Relaxed structures: Pt5Zn3

A uniaxial stress strained Pt5Zn3 along [001]. Positive strain is tensile. The atoms and the rest of the lattice relaxed, so that the only stress is the imposed one.

Pt5Zn3 (Cmmm), -2% uniaxial strain along [001], relaxed in r2SCAN (VASP):
{"group": "Cmmm", "cell": {"a": 7.453, "b": 8.003, "c": 3.893}, "sites": [["Pt", "2a", 0, 0, 0], ["Pt", "4e", 0.25, 0.25, 0], ["Pt", "4h", 0.2278, 0.5, 0.5], ["Zn", "2b", 0, 0.5, 0], ["Zn", "4j", 0, 0.2338, 0.5]]}

Pt5Zn3 (Cmmm), -2% uniaxial strain along [001], relaxed in PBEsol (VASP):
{"group": "Cmmm", "cell": {"a": 7.417, "b": 7.959, "c": 3.866}, "sites": [["Pt", "2a", 0, 0, 0], ["Pt", "4e", 0.25, 0.25, 0], ["Pt", "4h", 0.2303, 0.5, 0.5], ["Zn", "2b", 0, 0.5, 0], ["Zn", "4j", 0, 0.2359, 0.5]]}

Pt5Zn3 (Cmmm), -1% uniaxial strain along [001], relaxed in r2SCAN (VASP):
{"group": "Cmmm", "cell": {"a": 7.42, "b": 7.974, "c": 3.933}, "sites": [["Pt", "2a", 0, 0, 0], ["Pt", "4e", 0.25, 0.25, 0], ["Pt", "4h", 0.2277, 0.5, 0.5], ["Zn", "2b", 0, 0.5, 0], ["Zn", "4j", 0, 0.2335, 0.5]]}

Pt5Zn3 (Cmmm), -1% uniaxial strain along [001], relaxed in PBEsol (VASP):
{"group": "Cmmm", "cell": {"a": 7.38, "b": 7.931, "c": 3.905}, "sites": [["Pt", "2a", 0, 0, 0], ["Pt", "4e", 0.25, 0.25, 0], ["Pt", "4h", 0.23, 0.5, 0.5], ["Zn", "2b", 0, 0.5, 0], ["Zn", "4j", 0, 0.2352, 0.5]]}

Pt5Zn3 (Cmmm), +1% uniaxial strain along [001], relaxed in r2SCAN (VASP):
{"group": "Cmmm", "cell": {"a": 7.356, "b": 7.917, "c": 4.012}, "sites": [["Pt", "2a", 0, 0, 0], ["Pt", "4e", 0.25, 0.25, 0], ["Pt", "4h", 0.2268, 0.5, 0.5], ["Zn", "2b", 0, 0.5, 0], ["Zn", "4j", 0, 0.2317, 0.5]]}

Pt5Zn3 (Cmmm), +1% uniaxial strain along [001], relaxed in PBEsol (VASP):
{"group": "Cmmm", "cell": {"a": 7.31, "b": 7.879, "c": 3.984}, "sites": [["Pt", "2a", 0, 0, 0], ["Pt", "4e", 0.25, 0.25, 0], ["Pt", "4h", 0.2293, 0.5, 0.5], ["Zn", "2b", 0, 0.5, 0], ["Zn", "4j", 0, 0.2337, 0.5]]}

Pt5Zn3 (Cmmm), +2% uniaxial strain along [001], relaxed in r2SCAN (VASP):
{"group": "Cmmm", "cell": {"a": 7.325, "b": 7.893, "c": 4.052}, "sites": [["Pt", "2a", 0, 0, 0], ["Pt", "4e", 0.25, 0.25, 0], ["Pt", "4h", 0.2262, 0.5, 0.5], ["Zn", "2b", 0, 0.5, 0], ["Zn", "4j", 0, 0.2308, 0.5]]}

Pt5Zn3 (Cmmm), +2% uniaxial strain along [001], relaxed in PBEsol (VASP):
{"group": "Cmmm", "cell": {"a": 7.279, "b": 7.856, "c": 4.023}, "sites": [["Pt", "2a", 0, 0, 0], ["Pt", "4e", 0.25, 0.25, 0], ["Pt", "4h", 0.2289, 0.5, 0.5], ["Zn", "2b", 0, 0.5, 0], ["Zn", "4j", 0, 0.2329, 0.5]]}

Pt5Zn3 (Cmmm), +2% uniaxial strain along [001], other dimensions held, relaxed in r2SCAN (VASP):
{"group": "Cmmm", "cell": {"a": 7.388, "b": 7.944, "c": 4.052}, "sites": [["Pt", "2a", 0, 0, 0], ["Pt", "4e", 0.25, 0.25, 0], ["Pt", "4h", 0.2264, 0.5, 0.5], ["Zn", "2b", 0, 0.5, 0], ["Zn", "4j", 0, 0.2308, 0.5]]}

Pt5Zn3 (Cmmm), +2% uniaxial strain along [001], other dimensions held, relaxed in PBEsol (VASP):
{"group": "Cmmm", "cell": {"a": 7.344, "b": 7.905, "c": 4.023}, "sites": [["Pt", "2a", 0, 0, 0], ["Pt", "4e", 0.25, 0.25, 0], ["Pt", "4h", 0.2292, 0.5, 0.5], ["Zn", "2b", 0, 0.5, 0], ["Zn", "4j", 0, 0.2329, 0.5]]}
